Relaxed crystal structures

ScCd7 (Cmcm), relaxed in r2SCAN:
{"group": "Cmcm", "cell": {"a": 7.29, "b": 10.083, "c": 9.329}, "sites": [["Sc", "4c", 0, 0.0228, 0.25], ["Cd", "4c", 0, 0.5872, 0.25], ["Cd", "8e", 0.2897, 0, 0], ["Cd", "8f", 0, 0.2092, 0.5179], ["Cd", "8g", 0.2024, 0.3015, 0.25]]}

PaSc3Cd4 (Im-3m), relaxed in r2SCAN:
{"group": "Im-3m", "cell": {"a": 7.217}, "sites": [["Pa", "2a", 0, 0, 0], ["Sc", "6b", 0, 0.5, 0.5], ["Cd", "8c", 0.25, 0.25, 0.25]]}

Sc4RuCd5 (P4/m), relaxed in r2SCAN:
{"group": "P4/m", "cell": {"a": 7.885, "c": 3.305}, "sites": [["Ru", "1b", 0, 0, 0.5], ["Sc", "4j", 0.2685, 0.0913, 0], ["Cd", "4k", 0.1986, 0.4151, 0.5], ["Cd", "1c", 0.5, 0.5, 0]]}

ScZr3Cd4 (Im-3m), relaxed in r2SCAN:
{"group": "Im-3m", "cell": {"a": 7.022}, "sites": [["Sc", "2a", 0, 0, 0], ["Zr", "6b", 0, 0.5, 0.5], ["Cd", "8c", 0.25, 0.25, 0.25]]}

ScZr3Cd4 (Im-3m), relaxed in PBE:
{"group": "Im-3m", "cell": {"a": 7.051}, "sites": [["Sc", "2a", 0, 0, 0], ["Zr", "6b", 0, 0.5, 0.5], ["Cd", "8c", 0.25, 0.25, 0.25]]}

ScZr3Cd4 (I4/mmm), relaxed in r2SCAN:
{"group": "I4/mmm", "cell": {"a": 7.03, "c": 13.982}, "sites": [["Sc", "4e", 0, 0, 0.1299], ["Zr", "4e", 0, 0, 0.3801], ["Zr", "8g", 0, 0.5, 0.1245], ["Cd", "8h", 0.2402, 0.2402, 0], ["Cd", "8f", 0.25, 0.25, 0.25]]}

ScHf3Cd4 (I4/mmm), relaxed in r2SCAN:
{"group": "I4/mmm", "cell": {"a": 6.989, "c": 13.767}, "sites": [["Sc", "4e", 0, 0, 0.1283], ["Hf", "4e", 0, 0, 0.3787], ["Hf", "8g", 0, 0.5, 0.1248], ["Cd", "8h", 0.2445, 0.2445, 0], ["Cd", "8f", 0.25, 0.25, 0.25]]}

ScZrCd2 (Pm-3m), relaxed in r2SCAN:
{"group": "Pm-3m", "cell": {"a": 7.023}, "sites": [["Sc", "1a", 0, 0, 0], ["Sc", "3d", 0.5, 0, 0], ["Zr", "3c", 0, 0.5, 0.5], ["Zr", "1b", 0.5, 0.5, 0.5], ["Cd", "8g", 0.2464, 0.2464, 0.2464]]}

Sc2Zr5Cd9 (P4/mmm), relaxed in r2SCAN:
{"group": "P4/mmm", "cell": {"a": 7.009, "c": 6.998}, "sites": [["Cd", "1a", 0, 0, 0], ["Sc", "2f", 0, 0.5, 0], ["Zr", "1b", 0, 0, 0.5], ["Zr", "1c", 0.5, 0.5, 0], ["Zr", "2e", 0, 0.5, 0.5], ["Zr", "1d", 0.5, 0.5, 0.5], ["Cd", "8r", 0.2458, 0.2458, 0.2423]]}

ScZr3Cd4 (I4/mmm), relaxed in PBE:
{"group": "I4/mmm", "cell": {"a": 7.065, "c": 14.017}, "sites": [["Sc", "4e", 0, 0, 0.1303], ["Zr", "4e", 0, 0, 0.3805], ["Zr", "8g", 0, 0.5, 0.1245], ["Cd", "8h", 0.2396, 0.2396, 0], ["Cd", "8f", 0.25, 0.25, 0.25]]}

Sc3Cd4 (R-3), relaxed in r2SCAN:
{"group": "R-3", "cell": {"a": 13.123, "c": 6.097}, "sites": [["Cd", "3a", 0, 0, 0], ["Cd", "3b", 0, 0, 0.5], ["Sc", "18f", 0.2332, 0.1884, 0.324], ["Cd", "18f", 0.2402, 0.1924, 0.8315]]}
